Relaxed structures: In0.4375Ga0.5625As/In0.25Al0.75As0.875P0.125 on InP(001)

Each layer is strained to the substrate's lattice, and an alloy is one quasirandom cell.

A superlattice of the two layers (Al18As45Ga14In16P3), relaxed in r2SCAN:
96
Lattice="8.3226 0 0 0 8.3226 0 0 0 34.1559" pbc="T T T"
Ga 4.153 4.205 0.734
Ga 4.154 8.276 0.738
In 8.312 0.004 0.752
In 8.312 4.158 0.756
As 2.184 4.234 2.182
As 6.121 4.166 2.213
As 2.172 8.248 2.202
As 6.135 8.321 2.235
Ga 6.168 2.099 3.61
Ga 2.13 6.227 3.604
Ga 6.188 6.229 3.596
In 2.13 2.094 3.673
As 8.315 6.162 4.903
As 8.191 2.176 5.017
As 4.165 6.243 5.036
As 4.277 2.079 5.168
Ga 8.272 4.206 6.421
In 8.279 8.294 6.447
Ga 4.192 4.2 6.451
Ga 4.202 8.283 6.459
As 2.08 4.164 7.744
As 2.186 0.005 7.833
As 6.223 4.271 7.869
As 6.133 8.222 7.958
In 2.149 2.107 9.379
In 6.187 2.106 9.387
In 2.138 6.222 9.37
Ga 6.186 6.227 9.375
As 8.216 6.241 10.729
As 0.008 2.08 10.858
As 4.273 6.227 10.938
As 4.169 2.088 11.067
Ga 4.207 4.199 12.375
In 8.282 4.205 12.353
Ga 4.207 8.278 12.383
In 8.285 8.276 12.355
As 2.182 4.288 13.745
As 2.173 8.195 13.772
As 6.143 4.165 13.887
As 6.158 8.315 13.909
In 2.119 2.095 15.172
Ga 2.137 6.225 15.245
Ga 6.189 2.093 15.263
Ga 6.194 6.225 15.274
As 8.253 2.175 16.618
As 0.01 6.144 16.571
As 4.218 2.08 16.733
As 4.16 6.237 16.706
Al 4.159 0.001 18.06
Al 0.006 4.167 18.063
Al 4.163 4.156 18.066
In 0.017 8.309 18.069
As 6.229 4.089 19.415
As 6.132 0.076 19.482
As 2.104 4.17 19.458
As 2.205 8.312 19.543
Al 2.131 2.095 20.852
Al 6.188 2.09 20.869
Al 2.176 6.226 20.897
In 6.148 6.232 20.933
As 0.006 2.071 22.112
As 0.111 6.25 22.205
As 4.148 2.086 22.319
P 4.042 6.242 22.41
In 0.056 0.021 23.741
In 0.021 4.139 23.711
Al 4.134 4.194 23.675
Al 4.096 8.294 23.72
As 6.124 4.169 25.128
As 6.138 8.315 25.147
P 2.188 0.002 25.179
As 2.199 4.156 25.167
Al 2.135 2.044 26.455
Al 6.191 2.091 26.485
Al 6.202 6.231 26.501
Al 2.131 6.274 26.473
As 0.022 2.164 27.748
As 0.014 6.156 27.779
As 4.142 2.071 27.881
As 4.157 6.25 27.913
Al 0.038 4.148 29.232
Al 4.142 4.142 29.24
In 0.031 0.009 29.267
Al 4.149 0.017 29.26
As 6.236 4.06 30.548
As 6.135 0.1 30.662
As 2.109 4.166 30.667
As 2.209 8.315 30.763
Al 2.13 2.098 32.07
Al 6.195 2.105 32.059
Al 2.182 6.223 32.103
In 6.15 6.214 32.055
As 8.32 2.084 33.322
As 0.085 6.24 33.367
As 4.162 2.097 33.518
P 4.085 6.227 33.57
